Relaxed structures from a DFT study of interstitial Ru in Si (Fd-3m)

They can include metastable forms, forms that only their symmetry keeps from distorting, and reference structures, such as a clean host or a free molecule. Many lattices were held, and may come from another functional. Learned potentials proposed many of the starting structures, and made any amorphous part.

A supercell with the defect (1 Ru and 216 Si atoms, charge -1, net moment 1 μB), relaxed in HSE06:
217
Lattice="16.3327 0 0 0 0 16.3327 0 -16.3327 0" pbc="T T T"
Si 6.181 -15.615 0.622
Si 3.342 -2.08 0.622
Si 11.565 -15.652 0.682
Si 0.699 -15.649 0.687
Si 3.413 -12.955 0.695
Si 8.854 -12.923 0.683
Si 14.29 -12.931 0.681
Si 0.684 -10.211 0.682
Si 6.124 -10.21 0.682
Si 11.569 -10.206 0.68
Si 3.401 -7.482 0.681
Si 8.842 -7.482 0.683
Si 14.29 -7.49 0.68
Si 0.671 -4.773 0.682
Si 11.568 -4.764 0.683
Si 6.111 -4.739 0.693
Si 8.828 -2.042 0.686
Si 14.293 -2.04 0.682
Si 4.765 -14.331 2.042
Si 10.203 -14.294 2.043
Si 15.653 -14.292 2.041
Si 2.047 -11.575 2.042
Si 7.479 -11.577 2.043
Si 12.929 -11.569 2.041
Si 4.763 -8.846 2.042
Si 10.205 -8.848 2.042
Si 15.657 -8.846 2.041
Si 2.049 -6.114 2.042
Si 7.477 -6.117 2.041
Si 12.932 -6.126 2.042
Si 4.764 -3.36 2.041
Si 10.206 -3.4 2.041
Si 15.656 -3.401 2.042
Si 2.052 -0.682 2.04
Si 7.477 -0.682 2.043
Si 12.929 -0.68 2.042
Ru 4.781 -0.682 2.056
Si 8.827 -15.653 3.397
Si 14.293 -15.654 3.403
Si 6.113 -12.954 3.39
Si 0.671 -12.92 3.402
Si 11.567 -12.933 3.4
Si 3.403 -10.209 3.403
Si 8.842 -10.212 3.401
Si 14.291 -10.206 3.401
Si 0.687 -7.48 3.398
Si 6.124 -7.484 3.403
Si 11.571 -7.489 3.404
Si 8.857 -4.775 3.399
Si 14.292 -4.762 3.401
Si 3.417 -4.738 3.389
Si 0.7 -2.043 3.396
Si 11.567 -2.04 3.403
Si 3.347 -15.615 3.461
Si 6.189 -2.088 3.465
Si 2.017 -14.268 4.787
Si 7.483 -14.287 4.761
Si 12.93 -14.294 4.762
Si 4.764 -11.578 4.756
Si 10.207 -11.57 4.762
Si 15.645 -11.564 4.766
Si 2.043 -8.845 4.762
Si 7.484 -8.847 4.762
Si 12.932 -8.849 4.765
Si 4.763 -6.116 4.756
Si 10.214 -6.129 4.766
Si 15.654 -6.124 4.761
Si 2.045 -3.407 4.759
Si 7.517 -3.432 4.791
Si 12.93 -3.4 4.762
Si 4.768 -0.682 4.754
Si 10.199 -0.678 4.757
Si 15.663 -0.683 4.756
Si 0.673 -15.653 6.131
Si 6.119 -15.651 6.106
Si 11.566 -15.655 6.12
Si 3.404 -12.922 6.132
Si 8.845 -12.93 6.123
Si 14.289 -12.932 6.126
Si 0.682 -10.207 6.125
Si 6.122 -10.211 6.119
Si 11.567 -10.209 6.124
Si 3.406 -7.482 6.12
Si 8.846 -7.487 6.125
Si 14.292 -7.484 6.124
Si 0.682 -4.762 6.122
Si 6.124 -4.774 6.132
Si 11.571 -4.762 6.126
Si 3.409 -2.042 6.104
Si 8.857 -2.042 6.133
Si 14.295 -2.039 6.119
Si 4.764 -14.293 7.483
Si 10.206 -14.294 7.483
Si 15.647 -14.293 7.491
Si 2.041 -11.567 7.491
Si 7.483 -11.568 7.484
Si 12.927 -11.571 7.487
Si 4.765 -8.848 7.481
Si 10.207 -8.846 7.486
Si 15.652 -8.847 7.485
Si 2.043 -6.124 7.483
Si 7.487 -6.128 7.492
Si 12.93 -6.124 7.486
Si 4.765 -3.399 7.481
Si 10.215 -3.402 7.494
Si 15.653 -3.4 7.483
Si 2.048 -0.683 7.475
Si 7.478 -0.681 7.475
Si 12.931 -0.682 7.482
Si 3.403 -15.654 8.844
Si 8.841 -15.657 8.842
Si 14.29 -15.653 8.848
Si 0.681 -12.932 8.849
Si 6.123 -12.931 8.846
Si 11.567 -12.934 8.848
Si 3.404 -10.206 8.846
Si 8.845 -10.208 8.846
Si 14.291 -10.209 8.848
Si 0.682 -7.485 8.845
Si 6.125 -7.489 8.847
Si 11.568 -7.484 8.848
Si 3.406 -4.761 8.845
Si 8.849 -4.764 8.85
Si 14.292 -4.761 8.845
Si 0.685 -2.039 8.842
Si 6.125 -2.041 8.846
Si 11.572 -2.041 8.849
Si 2.043 -14.294 10.207
Si 7.483 -14.294 10.208
Si 12.931 -14.294 10.208
Si 4.763 -11.569 10.208
Si 10.207 -11.569 10.207
Si 15.653 -11.571 10.209
Si 2.042 -8.848 10.207
Si 7.486 -8.847 10.208
Si 12.929 -8.847 10.208
Si 4.765 -6.126 10.208
Si 10.208 -6.124 10.21
Si 15.651 -6.125 10.206
Si 2.043 -3.4 10.208
Si 7.486 -3.402 10.207
Si 12.929 -3.402 10.207
Si 4.763 -0.68 10.208
Si 10.205 -0.682 10.208
Si 15.655 -0.68 10.207
Si 0.685 -15.655 11.572
Si 6.124 -15.654 11.572
Si 11.572 -15.654 11.568
Si 3.403 -12.933 11.569
Si 8.848 -12.933 11.567
Si 14.292 -12.931 11.57
Si 0.681 -10.209 11.57
Si 6.125 -10.207 11.568
Si 11.569 -10.208 11.57
Si 3.403 -7.489 11.569
Si 8.846 -7.486 11.57
Si 14.291 -7.486 11.57
Si 0.68 -4.764 11.566
Si 6.123 -4.762 11.57
Si 11.568 -4.762 11.57
Si 3.403 -2.041 11.572
Si 8.842 -2.04 11.573
Si 14.289 -2.041 11.564
Si 4.762 -14.294 12.933
Si 10.213 -14.294 12.926
Si 15.654 -14.293 12.931
Si 2.042 -11.57 12.93
Si 7.486 -11.568 12.925
Si 12.931 -11.57 12.931
Si 4.765 -8.848 12.935
Si 10.207 -8.847 12.93
Si 15.651 -8.848 12.931
Si 2.041 -6.129 12.926
Si 7.485 -6.124 12.93
Si 12.928 -6.125 12.929
Si 4.765 -3.4 12.934
Si 10.206 -3.401 12.931
Si 15.644 -3.402 12.921
Si 2.047 -0.678 12.938
Si 7.477 -0.685 12.941
Si 12.931 -0.682 12.934
Si 3.408 -15.653 14.309
Si 8.854 -15.655 14.284
Si 14.294 -15.653 14.296
Si 0.681 -12.93 14.292
Si 6.122 -12.925 14.285
Si 11.57 -12.931 14.291
Si 3.403 -10.212 14.296
Si 8.847 -10.208 14.292
Si 14.292 -10.209 14.292
Si 0.68 -7.487 14.291
Si 6.122 -7.481 14.296
Si 11.569 -7.486 14.291
Si 3.405 -4.772 14.283
Si 8.845 -4.763 14.292
Si 14.289 -4.764 14.29
Si 0.671 -2.041 14.281
Si 6.118 -2.043 14.312
Si 11.565 -2.04 14.296
Si 7.511 -14.27 15.627
Si 2.014 -3.43 15.624
Si 2.044 -14.287 15.653
Si 12.928 -14.293 15.654
Si 4.761 -11.579 15.661
Si 10.212 -11.567 15.653
Si 15.653 -11.57 15.654
Si 2.042 -8.846 15.654
Si 7.484 -8.847 15.654
Si 12.93 -8.848 15.652
Si 4.763 -6.116 15.66
Si 10.207 -6.125 15.652
Si 15.646 -6.129 15.652
Si 7.483 -3.407 15.655
Si 12.931 -3.401 15.654
Si 4.761 -0.683 15.664
Si 10.199 -0.683 15.659
Si 15.662 -0.677 15.66
